Relaxed surfaces of NF3 (R3m)

Miller indices refer to the conventional cell with roughly a = 5.1 Å, c = 7.7 Å. A slab's termination, or an adsorbate's site, needn't be the most stable one. Unless it was free, the lattice is the bulk crystal's, which may come from another functional.

A (02-21) slab (21 F and 7 N atoms), relaxed in r2SCAN+rVV10 with the first 9 atoms held:
28
Lattice="5.0056 0 0 -2.5028 5.4497 0 0 0 27.2471" pbc="T T F"
N 0 4.31 11.072
F 0 4.577 12.428
F 1.07 1.769 12.73
F 3.935 1.769 12.73
N 0 1.011 13.162
F 0 1.278 14.517
F -1.432 3.92 14.82
F 1.432 3.92 14.82
N 2.503 3.161 15.252
F 1.071 0.712 6.437
F 3.935 0.712 6.437
N 2.503 5.419 6.895
F 0 0.281 8.24
F 1.431 2.92 8.526
F 3.574 2.92 8.526
N 2.503 2.161 8.958
F 2.503 2.427 10.312
F -1.071 5.069 10.639
F 1.071 5.069 10.639
F 2.503 3.427 16.608
F 1.432 0.645 16.79
F 3.574 0.645 16.79
N 2.503 0.025 17.403
F 2.503 0.634 18.64
N 0 2.601 18.806
F -1.072 3.343 19.268
F 1.072 3.343 19.268
F 0 1.539 19.685

A (12-32) slab (24 F and 8 N atoms), relaxed in r2SCAN+rVV10 with the first 12 atoms held:
32
Lattice="5.997 0 0 0.9095 6.2836 0 0 0 25.4517" pbc="T T F"
F 2.964 4.12 10.999
F 5.069 6.243 11.427
N 1.828 4.595 11.625
F 2.071 5.955 11.646
F 5.963 2.126 12.512
F 2.071 4.25 12.94
N 4.826 2.601 13.138
F 5.069 3.961 13.159
F 2.964 0.133 14.025
F 5.069 2.256 14.453
N 1.828 0.608 14.651
F 2.071 1.968 14.672
F 5.158 4.597 6.65
N 3.912 4.267 7.151
F 3.371 5.514 7.392
F 1.992 1.846 7.942
F 4.228 3.851 8.428
N 0.889 2.39 8.573
F 1.232 3.729 8.622
F 5.866 6.142 9.441
F 1.094 2.002 9.879
N 3.851 0.323 10.133
F 4.094 1.682 10.161
F 0.866 4.46 15.561
F 5.1 0.08 16.044
F 2.073 0.259 15.963
N 5.853 5.023 16.322
N 3.258 3.39 17.084
F 4.36 2.591 17.334
F 2.245 2.644 17.647
F 6.382 4.94 17.592
F 3.42 4.39 18.022

A (20-25) slab (27 F and 9 N atoms), relaxed in r2SCAN+rVV10 with the first 15 atoms held:
36
Lattice="5.0056 0 0 -2.5028 8.9337 0 0 0 24.2096" pbc="T T F"
F 1.432 1.791 10.1
F 3.573 1.791 10.1
F 0 6.005 10.285
N 0 4.642 10.513
F -1.07 4.505 11.375
F 1.07 4.505 11.375
F 2.503 8.719 11.56
N 2.503 7.356 11.788
F -1.432 7.219 12.65
F 1.432 7.219 12.65
F 2.503 2.499 12.834
N 2.503 1.136 13.062
F 1.432 0.999 13.925
F 3.573 0.999 13.925
F 0 5.213 14.109
F 0 6.806 6.421
N -0.001 5.441 6.643
F -1.07 5.299 7.504
F 1.069 5.296 7.501
F -0.001 0.557 7.678
N 2.503 8.133 7.953
F -1.434 8.024 8.817
F 1.433 8.023 8.817
F 2.503 3.234 8.933
N 2.503 1.882 9.236
N 0.084 3.852 14.36
F 1.188 3.792 15.183
F -0.945 3.669 15.26
F -2.134 7.86 15.443
N 2.571 6.529 15.68
F 1.377 6.635 16.369
F -1.554 6.224 16.694
N 2.721 0.439 16.757
F 1.917 1.563 16.794
F 3.961 0.978 17.046
F -0.106 8.759 17.947

A (01-15) slab (21 F and 7 N atoms), relaxed in r2SCAN+rVV10 with the first 10 atoms held:
28
Lattice="5.0056 0 0 2.5028 7.6878 0 0 0 22.8113" pbc="T T F"
F 1.432 0.335 9.792
F 3.573 0.335 9.792
F 5.006 6.28 10.425
N 2.503 3.157 10.904
F 1.432 3.949 11.273
F 3.573 3.949 11.273
F 2.503 2.206 11.907
N 2.503 6.771 12.386
F 3.573 7.563 12.755
F 6.438 7.563 12.755
N 5.007 0.06 6.417
F 1.073 0.841 6.804
F 3.935 0.841 6.805
F 2.504 6.77 7.388
N 5.007 3.606 7.93
F 3.935 4.41 8.266
F 6.078 4.411 8.269
F 5.007 2.691 8.96
N 5.006 7.229 9.426
F 2.502 5.822 13.387
N 5.195 2.73 13.897
F 4.545 3.945 14.026
F 1.401 3.001 14.505
F 4.561 1.972 14.857
N 5.031 6.679 15.293
F 2.125 0.309 15.413
F 6.249 6.702 15.942
F 4.227 6.057 16.225
